Relaxed structures from a DFT study of these cases:
- bis(tert-butylimido)bis(dimethylamido)molybdenum adsorbed on a full inhibitor layer of acetylacetone (enol) (bound by Hacac → C5H7O2* + ½ H2; 3.3 per nm²) on bare Mo(110)
- the reaction [C5H7O2]* + Mo(NtBu)2(NMe2)2 → NMe2* + [C5H7O2]Mo(NtBu)2(NMe2)* (Mo(NtBu)2(NMe2)2 = bis(tert-butylimido)bis(dimethylamido)molybdenum) at a full inhibitor layer of acetylacetone (enol) (bound by Hacac → C5H7O2* + ½ H2; 3.3 per nm²) on bare Mo(110)
- the reaction Mo(NtBu)2(NMe2)2 → Mo(NtBu)2(NMe2)* + NMe2* (Mo(NtBu)2(NMe2)2 = bis(tert-butylimido)bis(dimethylamido)molybdenum) at a full inhibitor layer of acetylacetone (enol) (bound by Hacac → C5H7O2* + ½ H2; 3.3 per nm²) on bare Mo(110)
- the reaction Mo(NtBu)2(NMe2)2 → Mo(NtBu)(NMe2)2* + NtBu* (Mo(NtBu)2(NMe2)2 = bis(tert-butylimido)bis(dimethylamido)molybdenum) at a full inhibitor layer of acetylacetone (enol) (bound by Hacac → C5H7O2* + ½ H2; 3.3 per nm²) on bare Mo(110)
- bis(tert-butylimido)bis(dimethylamido)molybdenum adsorbed on a full inhibitor layer of acetylacetone (enol) (bound by Hacac → C5H7O2* + ½ H2; 3.3 per nm²), less one molecule per cell, on bare Mo(110)
- the reaction Mo(NtBu)2(NMe2)2 → Mo(NtBu)2(NMe2)* + NMe2* (Mo(NtBu)2(NMe2)2 = bis(tert-butylimido)bis(dimethylamido)molybdenum) at a full inhibitor layer of acetylacetone (enol) (bound by Hacac → C5H7O2* + ½ H2; 3.3 per nm²), less one molecule per cell, on bare Mo(110)
- the reaction [C5H7O2]* + Mo(NtBu)2(NMe2)2 → NMe2* + [C5H7O2]Mo(NtBu)2(NMe2)* (Mo(NtBu)2(NMe2)2 = bis(tert-butylimido)bis(dimethylamido)molybdenum) at a full inhibitor layer of acetylacetone (enol) (bound by Hacac → C5H7O2* + ½ H2; 3.3 per nm²), less one molecule per cell, on bare Mo(110)
- the reaction Mo(NtBu)2(NMe2)2 → Mo(NtBu)(NMe2)2* + NtBu* (Mo(NtBu)2(NMe2)2 = bis(tert-butylimido)bis(dimethylamido)molybdenum) at a full inhibitor layer of acetylacetone (enol) (bound by Hacac → C5H7O2* + ½ H2; 3.3 per nm²), less one molecule per cell, on bare Mo(110)

They can include metastable forms and reference structures, such as a clean host or a free molecule. Learned potentials proposed many of the starting structures, and made any amorphous part.

A slab (C20H28Mo88O8), relaxed in r2SCAN+rVV10 with the first 44 atoms held:
144
Lattice="12.9631 0 0 -6.1003 11.8623 0 0 0 25" pbc="T T F"
Mo 6.482 0 6
Mo 9.15 0.539 6
Mo 11.819 1.078 6
Mo 1.525 1.618 6
Mo 4.194 2.157 6
Mo 6.863 2.696 6
Mo 9.532 3.235 6
Mo -0.762 3.774 6
Mo 1.906 4.314 6
Mo 4.575 4.853 6
Mo 7.244 5.392 6
Mo -3.05 5.931 6
Mo -0.381 6.47 6
Mo 2.288 7.01 6
Mo 4.957 7.549 6
Mo 7.625 8.088 6
Mo -2.669 8.627 6
Mo 0 9.166 6
Mo 2.669 9.706 6
Mo 5.338 10.245 6
Mo -4.957 10.784 6
Mo -2.288 11.323 6
Mo 0 0 8.223
Mo 2.669 0.539 8.223
Mo 5.338 1.078 8.223
Mo 8.007 1.618 8.223
Mo 10.676 2.157 8.223
Mo 0.381 2.696 8.223
Mo 3.05 3.235 8.223
Mo 5.719 3.774 8.223
Mo 8.388 4.314 8.223
Mo -1.906 4.853 8.223
Mo 0.763 5.392 8.223
Mo 3.431 5.931 8.223
Mo 6.1 6.47 8.223
Mo 8.769 7.01 8.223
Mo -1.525 7.549 8.223
Mo 1.144 8.088 8.223
Mo 3.813 8.627 8.223
Mo 6.482 9.166 8.223
Mo -3.813 9.706 8.223
Mo -1.144 10.245 8.223
Mo 1.525 10.784 8.223
Mo 4.194 11.323 8.223
Mo 6.464 0.022 10.423
Mo 11.8 1.075 10.446
Mo 1.541 1.623 10.429
Mo 6.846 2.681 10.42
Mo -0.749 3.773 10.401
Mo 1.893 4.327 10.39
Mo -2.679 8.623 10.427
Mo 0.007 9.172 10.447
Mo 5.347 10.229 10.443
Mo 9.146 0.507 10.478
Mo 4.189 2.167 10.519
Mo 9.518 3.216 10.469
Mo 4.58 4.877 10.496
Mo 7.277 5.408 10.472
Mo -3.035 5.929 10.506
Mo -0.387 6.46 10.472
Mo 2.267 7.014 10.46
Mo 4.966 7.537 10.48
Mo 7.627 8.071 10.46
Mo 2.688 9.701 10.478
Mo -4.958 10.807 10.471
Mo -2.29 11.318 10.464
Mo 0.387 2.712 12.53
Mo 0.065 0.019 12.573
Mo 5.289 1.148 12.623
Mo 10.749 2.174 12.56
Mo 8.347 4.216 12.606
Mo 0.733 5.402 12.621
Mo 3.373 5.918 12.618
Mo -1.552 7.624 12.607
Mo 1.097 8.126 12.598
Mo 3.726 8.691 12.613
Mo 6.468 9.19 12.59
Mo -3.797 9.623 12.601
Mo -1.183 10.294 12.618
Mo 1.368 10.753 12.626
Mo 8.023 1.567 12.705
Mo 2.912 3.27 12.665
Mo 5.869 3.801 12.714
Mo -1.853 4.724 12.717
Mo 6.113 6.458 12.723
Mo 4.241 11.278 12.669
Mo 2.627 0.545 12.794
Mo 8.85 6.991 12.832
O 0.071 6.844 14.033
O 9.928 0.954 14.05
O 9.568 4.792 14.181
O 4.649 6.621 14.2
O 5.227 2.535 14.281
O 3.59 10.095 14.303
O 6.604 10.71 14.344
C 3.76 4.434 14.442
C 5.038 5.267 14.506
C -1.052 5.944 14.454
C 3.929 2.973 14.639
C -2.287 6.819 14.57
O 2.424 0.139 14.701
C 8.695 1.117 14.726
C 2.274 10.363 14.678
C -3.249 10.702 14.664
C 9.412 6.079 14.796
H -1.089 11.019 14.828
C 1.84 11.736 14.799
C -4.238 9.672 14.918
C 7.311 9.788 14.955
H 3.015 4.834 15.144
H -2.161 7.638 15.291
H 1.91 8.334 15.326
H -3.872 8.796 15.44
C -1.919 10.509 15.364
H 0.921 11.843 15.371
H -1.664 9.461 15.502
H 0.356 4.757 15.578
H 5.511 8.777 15.56
H 9.269 2.952 15.662
C -0.615 5.239 15.72
C 1.748 9.359 15.673
C 8.757 2.024 15.917
C 5.692 5.23 15.861
H 6.456 5.997 15.919
C 6.527 8.945 15.916
H 0.682 9.496 15.852
H 3.669 1.37 16.041
C 3.482 2.435 15.968
H 6.145 4.255 16.046
H -1.333 4.455 15.97
H 2.412 2.595 16.112
H 7.017 7.992 16.095
H 7.742 2.268 16.238
C 8.981 5.926 16.23
H 8.181 5.198 16.318
H -1.952 10.992 16.349
H 4.943 5.429 16.639
H -0.545 5.941 16.561
H 2.282 9.478 16.625
H 8.647 6.872 16.659
H 9.279 1.539 16.753
H 4.027 2.952 16.767
H 9.821 5.574 16.839
H 6.468 9.485 16.869

A slab (C32H58Mo89N4O8), relaxed in r2SCAN+rVV10 with the first 44 atoms held:
191
Lattice="12.9631 0 0 -6.1003 11.8623 0 0 0 30" pbc="T T F"
Mo 6.482 0 6
Mo 9.15 0.539 6
Mo 11.819 1.078 6
Mo 1.525 1.618 6
Mo 4.194 2.157 6
Mo 6.863 2.696 6
Mo 9.532 3.235 6
Mo -0.762 3.774 6
Mo 1.906 4.314 6
Mo 4.575 4.853 6
Mo 7.244 5.392 6
Mo -3.05 5.931 6
Mo -0.381 6.47 6
Mo 2.288 7.01 6
Mo 4.957 7.549 6
Mo 7.625 8.088 6
Mo -2.669 8.627 6
Mo 0 9.166 6
Mo 2.669 9.706 6
Mo 5.338 10.245 6
Mo -4.957 10.784 6
Mo -2.288 11.323 6
Mo 0 0 8.223
Mo 2.669 0.539 8.223
Mo 5.338 1.078 8.223
Mo 8.007 1.618 8.223
Mo 10.676 2.157 8.223
Mo 0.381 2.696 8.223
Mo 3.05 3.235 8.223
Mo 5.719 3.774 8.223
Mo 8.388 4.314 8.223
Mo -1.906 4.853 8.223
Mo 0.763 5.392 8.223
Mo 3.431 5.931 8.223
Mo 6.1 6.47 8.223
Mo 8.769 7.01 8.223
Mo -1.525 7.549 8.223
Mo 1.144 8.088 8.223
Mo 3.813 8.627 8.223
Mo 6.482 9.166 8.223
Mo -3.813 9.706 8.223
Mo -1.144 10.245 8.223
Mo 1.525 10.784 8.223
Mo 4.194 11.323 8.223
Mo 6.457 0.03 10.428
Mo 6.846 2.712 10.4
Mo 9.517 3.239 10.435
Mo -0.756 3.749 10.433
Mo 1.894 4.314 10.38
Mo 2.268 7.017 10.448
Mo 7.636 8.071 10.45
Mo -2.677 8.632 10.439
Mo 0.012 9.184 10.449
Mo -4.962 10.782 10.442
Mo 9.142 0.535 10.46
Mo 11.794 1.066 10.529
Mo 1.533 1.575 10.476
Mo 4.197 2.164 10.504
Mo 4.581 4.881 10.492
Mo 7.28 5.418 10.471
Mo -3.031 5.927 10.508
Mo -0.389 6.456 10.458
Mo 4.96 7.541 10.469
Mo 2.687 9.712 10.463
Mo 5.361 10.245 10.452
Mo -2.301 11.32 10.467
Mo 0.48 2.782 12.532
Mo 6.456 9.206 12.547
Mo 5.282 1.141 12.601
Mo 8.069 1.594 12.575
Mo 2.987 3.253 12.644
Mo 8.407 4.203 12.608
Mo 0.735 5.438 12.619
Mo 3.38 5.883 12.61
Mo -1.549 7.609 12.564
Mo 1.129 8.141 12.559
Mo 3.747 8.65 12.608
Mo -3.813 9.694 12.62
Mo -1.135 10.311 12.622
Mo 4.133 11.194 12.616
Mo 5.902 3.789 12.681
Mo -1.832 4.686 12.704
Mo 6.117 6.431 12.729
Mo 1.351 10.742 12.711
Mo 0.042 0.034 12.805
Mo 2.584 0.508 12.765
Mo 10.793 2.101 12.766
Mo 8.856 6.98 12.789
O 9.503 0.845 13.988
O 0.052 6.909 14.008
O 4.649 6.572 14.216
O 5.367 2.521 14.257
O 9.636 4.576 14.252
N 12.143 1.379 14.426
C 3.813 4.367 14.416
C -1.008 5.947 14.449
O 3.83 9.907 14.367
O 6.632 10.45 14.397
H 0.426 3.218 14.462
C 5.062 5.231 14.517
C -2.317 6.725 14.489
C 8.249 0.616 14.606
C 4.049 2.906 14.593
H -1.338 9.548 14.627
C 9.419 5.907 14.729
C 2.526 9.896 14.776
C -3.292 10.571 14.76
C -4.182 9.43 14.898
C 7.364 9.473 14.883
C 1.805 11.101 14.927
C 0.104 2.323 15.058
H 3.057 4.714 15.139
H -2.244 7.548 15.217
C -1.868 10.33 15.225
H -1.302 11.264 15.207
H 2.558 7.798 15.326
H 4.894 11.657 15.332
O -3.799 11.793 15.286
H 0.995 1.822 15.426
H 8.212 2.631 15.388
H -3.787 8.536 15.366
H 5.554 8.45 15.402
H 7.037 7.486 15.539
H 0.909 11.019 15.53
C 11.552 0.684 15.596
C 7.926 1.621 15.69
C 6.603 8.47 15.686
C 2.174 8.751 15.696
H 0.452 5.056 15.77
C -0.563 5.46 15.809
H 1.094 8.663 15.825
H 6.853 1.622 15.88
H -0.396 2.816 15.896
C 5.655 5.148 15.902
H 4.002 1.336 16.033
C 3.714 2.381 15.953
H 10.905 1.381 16.142
H 6.091 4.162 16.068
H 6.418 5.896 16.064
H 2.658 2.488 16.184
H -1.238 4.684 16.172
C 8.978 5.818 16.171
H -1.812 9.929 16.246
H 12.364 0.38 16.266
H 8.179 5.089 16.277
H -0.571 6.292 16.527
H 8.456 1.359 16.616
H 4.86 5.312 16.645
H 8.642 6.774 16.572
H 4.277 2.943 16.707
H 6.684 8.731 16.744
H 2.631 8.945 16.676
H 9.815 5.48 16.794
Mo -3.965 11.765 17.326
H 1.332 3.936 17.533
H 0.184 11.13 17.465
H -0.92 2.799 17.947
N 1.289 1.284 17.986
H -3.406 8.923 18.017
H 5.624 1.58 18.103
N -5.007 10.29 18.087
N -2.408 11.542 18.089
H -0.466 9.724 18.327
H 6.132 11.306 18.32
H 7.977 8.203 18.351
C -0.144 10.762 18.438
H 2.728 3.514 18.536
C 1.643 3.63 18.533
C -4.35 9.076 18.539
H 6.043 9.557 18.566
C 6.662 10.449 18.727
C 0.958 2.321 18.938
C -0.565 2.512 18.937
C -1.282 11.632 18.984
C 5.293 1.223 19.079
H 0.712 10.788 19.117
H 11.893 1.59 19.229
H 1.372 4.423 19.234
H 4.485 1.871 19.425
H -0.84 3.298 19.644
H -4.153 9.116 19.62
H 6.128 1.301 19.779
H 6.772 10.579 19.814
C 1.418 1.902 20.337
H -1.996 10.065 20.302
H 2.502 1.79 20.361
C -1.704 11.114 20.365
H 0.965 0.949 20.617
H -2.551 11.686 20.747
H 1.13 2.656 21.073
H -0.874 11.201 21.069

A slab (C32H58Mo89N4O8), relaxed in r2SCAN+rVV10 with the first 44 atoms held:
191
Lattice="12.9631 0 0 -6.1003 11.8623 0 0 0 30" pbc="T T F"
Mo 6.482 0 6
Mo 9.15 0.539 6
Mo 11.819 1.078 6
Mo 1.525 1.618 6
Mo 4.194 2.157 6
Mo 6.863 2.696 6
Mo 9.532 3.235 6
Mo -0.762 3.774 6
Mo 1.906 4.314 6
Mo 4.575 4.853 6
Mo 7.244 5.392 6
Mo -3.05 5.931 6
Mo -0.381 6.47 6
Mo 2.288 7.01 6
Mo 4.957 7.549 6
Mo 7.625 8.088 6
Mo -2.669 8.627 6
Mo 0 9.166 6
Mo 2.669 9.706 6
Mo 5.338 10.245 6
Mo -4.957 10.784 6
Mo -2.288 11.323 6
Mo 0 0 8.223
Mo 2.669 0.539 8.223
Mo 5.338 1.078 8.223
Mo 8.007 1.618 8.223
Mo 10.676 2.157 8.223
Mo 0.381 2.696 8.223
Mo 3.05 3.235 8.223
Mo 5.719 3.774 8.223
Mo 8.388 4.314 8.223
Mo -1.906 4.853 8.223
Mo 0.763 5.392 8.223
Mo 3.431 5.931 8.223
Mo 6.1 6.47 8.223
Mo 8.769 7.01 8.223
Mo -1.525 7.549 8.223
Mo 1.144 8.088 8.223
Mo 3.813 8.627 8.223
Mo 6.482 9.166 8.223
Mo -3.813 9.706 8.223
Mo -1.144 10.245 8.223
Mo 1.525 10.784 8.223
Mo 4.194 11.323 8.223
Mo 6.46 0.023 10.443
Mo 6.849 2.717 10.415
Mo 9.503 3.236 10.438
Mo -0.755 3.752 10.425
Mo 1.888 4.309 10.378
Mo 7.258 5.407 10.444
Mo 2.269 7.019 10.446
Mo -2.676 8.639 10.432
Mo 0.021 9.181 10.438
Mo 9.15 0.531 10.46
Mo 11.793 1.074 10.51
Mo 1.533 1.568 10.486
Mo 4.192 2.157 10.515
Mo 4.574 4.875 10.487
Mo -3.041 5.918 10.475
Mo -0.394 6.457 10.458
Mo 4.953 7.542 10.457
Mo 7.628 8.082 10.45
Mo 2.695 9.714 10.466
Mo 5.377 10.254 10.484
Mo -4.97 10.789 10.473
Mo -2.305 11.314 10.47
Mo 0.498 2.75 12.514
Mo 1.119 8.133 12.547
Mo 5.278 1.151 12.618
Mo 8.066 1.553 12.583
Mo -1.825 4.694 12.634
Mo 0.711 5.446 12.631
Mo 3.356 5.88 12.575
Mo -1.563 7.618 12.558
Mo 3.772 8.664 12.614
Mo 6.567 9.124 12.576
Mo -1.167 10.287 12.629
Mo 4.212 11.19 12.647
Mo 10.807 2.107 12.733
Mo 3.002 3.269 12.67
Mo 5.904 3.782 12.683
Mo 8.421 4.219 12.655
Mo 6.146 6.373 12.688
Mo 8.882 6.87 12.699
Mo -3.824 9.663 12.676
Mo 1.404 10.708 12.681
Mo 2.653 0.539 12.785
Mo 12.938 0.018 13.027
O 9.516 0.88 13.966
O -0.011 6.971 14.018
O 4.582 6.705 14.104
O 5.338 2.581 14.29
O 9.757 4.317 14.277
H 5.883 8.448 14.29
N 12.068 1.536 14.443
H 0.528 3.265 14.394
C 3.817 4.473 14.423
C -0.996 5.93 14.421
C -2.383 6.589 14.409
O 3.876 9.931 14.392
C 5.033 5.39 14.506
H -0.612 10.584 14.473
C 8.275 0.661 14.617
C 4.041 3.018 14.641
C 9.419 5.659 14.612
C 7.629 9.878 14.593
C -2.887 10.58 14.613
C 2.585 9.948 14.822
O 2.822 0.037 14.918
C -3.925 9.585 14.886
C 1.853 11.14 14.94
O 7.208 11.162 14.916
C 0.117 2.424 15.02
C 6.641 8.845 15.043
H 3.043 4.826 15.123
C -1.506 10.262 15.112
H -2.408 7.376 15.18
H 2.624 7.848 15.335
H 0.956 1.865 15.43
H 8.294 2.656 15.432
H 7.13 7.95 15.417
H -3.672 8.641 15.351
H -1.383 9.215 15.382
H 10.909 0.045 15.488
H 0.977 11.061 15.575
C 11.392 1.001 15.658
C 7.954 1.657 15.707
C 2.213 8.786 15.71
H -0.34 2.999 15.823
H 0.44 5.134 15.835
C -0.588 5.505 15.811
H 1.132 8.68 15.797
H 5.969 9.282 15.777
H 6.873 1.703 15.851
C 5.557 5.455 15.917
H 10.663 1.739 16.01
C 3.69 2.537 16.018
C 8.832 5.67 15.998
H 6.3 6.237 16.04
H -1.312 10.888 15.985
H 3.887 1.475 16.128
H 8.027 4.944 16.072
H 5.999 4.499 16.2
H -1.259 4.73 16.182
H 2.644 2.722 16.258
H 8.45 6.652 16.276
H 12.147 0.868 16.431
H -0.652 6.368 16.488
H 4.722 5.667 16.6
H 8.428 1.365 16.654
H 4.307 3.08 16.746
H 9.604 5.395 16.728
H 2.632 8.965 16.71
Mo -4.267 11.361 16.854
H -0.562 9.268 17.446
H 0.834 3.646 17.638
N 1.245 0.936 17.674
H 5.421 9.531 17.725
N 7.466 10.037 17.676
N -2.825 10.839 17.691
H 5.761 11.265 17.75
H -0.265 11.737 17.663
H 7.203 7.952 17.787
H -4.073 8.497 17.798
H -0.678 2.795 18.006
C 7.887 8.737 18.144
C 6.111 10.3 18.104
H -1.851 8.427 18.32
C 0.301 3.072 18.398
C -1.117 9.233 18.382
H 3.032 2.795 18.561
C -0.757 11.698 18.637
C -1.804 10.576 18.677
H 4.885 0.807 18.82
C 1.101 1.83 18.803
H 7.871 8.688 19.245
H -0.414 8.995 19.183
H 6.036 10.278 19.203
C 2.467 2.275 19.332
H 0.155 3.716 19.268
H 0.009 11.519 19.396
H 12.287 0.86 19.595
H 3.047 1.417 19.665
C 0.342 1.085 19.911
H -3.168 9.676 20.102
C -2.449 10.495 20.067
H 0.844 0.147 20.152
H 2.333 2.95 20.18
H -2.972 11.418 20.314
H 0.298 1.706 20.809
H -1.682 10.317 20.824

A slab (C20H28Mo88O8), relaxed in r2SCAN+rVV10 with the first 44 atoms held:
144
Lattice="12.9631 0 0 -6.1003 11.8623 0 0 0 25" pbc="T T F"
Mo 6.482 0 6
Mo 9.15 0.539 6
Mo 11.819 1.078 6
Mo 1.525 1.618 6
Mo 4.194 2.157 6
Mo 6.863 2.696 6
Mo 9.532 3.235 6
Mo -0.762 3.774 6
Mo 1.906 4.314 6
Mo 4.575 4.853 6
Mo 7.244 5.392 6
Mo -3.05 5.931 6
Mo -0.381 6.47 6
Mo 2.288 7.01 6
Mo 4.957 7.549 6
Mo 7.625 8.088 6
Mo -2.669 8.627 6
Mo 0 9.166 6
Mo 2.669 9.706 6
Mo 5.338 10.245 6
Mo -4.957 10.784 6
Mo -2.288 11.323 6
Mo 0 0 8.223
Mo 2.669 0.539 8.223
Mo 5.338 1.078 8.223
Mo 8.007 1.618 8.223
Mo 10.676 2.157 8.223
Mo 0.381 2.696 8.223
Mo 3.05 3.235 8.223
Mo 5.719 3.774 8.223
Mo 8.388 4.314 8.223
Mo -1.906 4.853 8.223
Mo 0.763 5.392 8.223
Mo 3.431 5.931 8.223
Mo 6.1 6.47 8.223
Mo 8.769 7.01 8.223
Mo -1.525 7.549 8.223
Mo 1.144 8.088 8.223
Mo 3.813 8.627 8.223
Mo 6.482 9.166 8.223
Mo -3.813 9.706 8.223
Mo -1.144 10.245 8.223
Mo 1.525 10.784 8.223
Mo 4.194 11.323 8.223
Mo 6.465 0.019 10.424
Mo 11.799 1.073 10.439
Mo 1.526 1.613 10.445
Mo 6.848 2.687 10.435
Mo -0.746 3.775 10.407
Mo 1.894 4.321 10.386
Mo -2.68 8.632 10.429
Mo 0.016 9.174 10.438
Mo 9.147 0.509 10.464
Mo 4.191 2.166 10.517
Mo 9.511 3.217 10.471
Mo 4.582 4.873 10.495
Mo 7.271 5.404 10.467
Mo -3.041 5.926 10.496
Mo -0.395 6.459 10.478
Mo 2.265 7.015 10.456
Mo 4.958 7.532 10.462
Mo 7.627 8.079 10.459
Mo 2.693 9.702 10.475
Mo 5.36 10.239 10.457
Mo -4.963 10.796 10.469
Mo -2.293 11.317 10.46
Mo 0.397 2.716 12.527
Mo 5.303 1.164 12.632
Mo 10.748 2.174 12.551
Mo 8.377 4.217 12.63
Mo 0.727 5.409 12.637
Mo 3.359 5.916 12.597
Mo -1.561 7.646 12.596
Mo 1.096 8.118 12.591
Mo 3.739 8.691 12.599
Mo 6.522 9.134 12.589
Mo -1.184 10.273 12.611
Mo 1.395 10.748 12.618
Mo 2.684 0.555 12.739
Mo 8.042 1.541 12.72
Mo 2.924 3.293 12.679
Mo 5.874 3.793 12.712
Mo -1.856 4.716 12.709
Mo 6.132 6.407 12.714
Mo -3.827 9.658 12.674
Mo 4.272 11.268 12.664
Mo -6.08 11.857 12.721
Mo 8.857 6.966 12.781
O 9.901 0.96 14.036
O 0.033 6.865 14.036
O 4.613 6.698 14.141
O 5.206 2.584 14.301
O 9.605 4.634 14.257
O 3.63 10.094 14.301
C 3.759 4.505 14.443
C -1.064 5.933 14.445
H 5.771 8.687 14.392
C 5.019 5.363 14.508
C -2.344 6.756 14.503
C 7.476 10.191 14.614
O 2.812 0.243 14.668
C 8.687 1.094 14.744
C 3.923 3.051 14.667
C 9.381 5.963 14.728
C 2.303 10.336 14.662
H -0.799 10.723 14.651
C -3.02 10.783 14.722
O 7.031 11.481 14.659
C 1.844 11.705 14.79
C -4.094 9.864 14.893
H 3.002 4.904 15.132
C 6.47 9.199 15.132
H -2.275 7.593 15.212
H 1.994 8.302 15.32
C -1.675 10.454 15.305
H -3.897 8.938 15.42
H 0.93 11.798 15.371
H 0.333 4.797 15.632
H -1.583 9.41 15.594
H 9.257 2.913 15.709
C -0.646 5.272 15.738
H 6.941 8.373 15.661
C 1.814 9.324 15.669
H 5.75 9.724 15.762
C 8.749 1.98 15.949
C 5.619 5.393 15.888
H 0.75 9.432 15.871
C 3.47 2.556 16.014
H -1.364 4.492 15.998
H 6.366 6.179 15.959
H 3.709 1.507 16.147
H 2.39 2.668 16.127
H 6.081 4.434 16.127
C 8.883 5.936 16.148
H -1.504 11.091 16.182
H 7.733 2.213 16.275
H 8.108 5.184 16.264
H 8.484 6.903 16.462
H 4.831 5.599 16.624
H -0.6 6.002 16.557
H 2.363 9.455 16.61
H 9.274 1.48 16.773
H 3.967 3.14 16.798
H 9.703 5.68 16.83
